Relaxed crystal structures

Ti5Tc3 (P4/mmm), relaxed in r2SCAN:
{"group": "P4/mmm", "cell": {"a": 3.131, "c": 12.729}, "sites": [["Ti", "1a", 0, 0, 0], ["Ti", "2g", 0, 0, 0.2329], ["Ti", "2h", 0.5, 0.5, 0.3859], ["Tc", "1b", 0, 0, 0.5], ["Tc", "2h", 0.5, 0.5, 0.1242]]}

Ti5Nb3 (P4/mmm), relaxed in r2SCAN:
{"group": "P4/mmm", "cell": {"a": 3.35, "c": 12.658}, "sites": [["Ti", "1a", 0, 0, 0], ["Ti", "2g", 0, 0, 0.2464], ["Ti", "2h", 0.5, 0.5, 0.3802], ["Nb", "1b", 0, 0, 0.5], ["Nb", "2h", 0.5, 0.5, 0.1253]]}

Ti5Nb3 (P4/mmm), relaxed in PBEsol:
{"group": "P4/mmm", "cell": {"a": 3.401, "c": 11.627}, "sites": [["Ti", "1a", 0, 0, 0], ["Ti", "2g", 0, 0, 0.2466], ["Ti", "2h", 0.5, 0.5, 0.3783], ["Nb", "1b", 0, 0, 0.5], ["Nb", "2h", 0.5, 0.5, 0.1271]]}
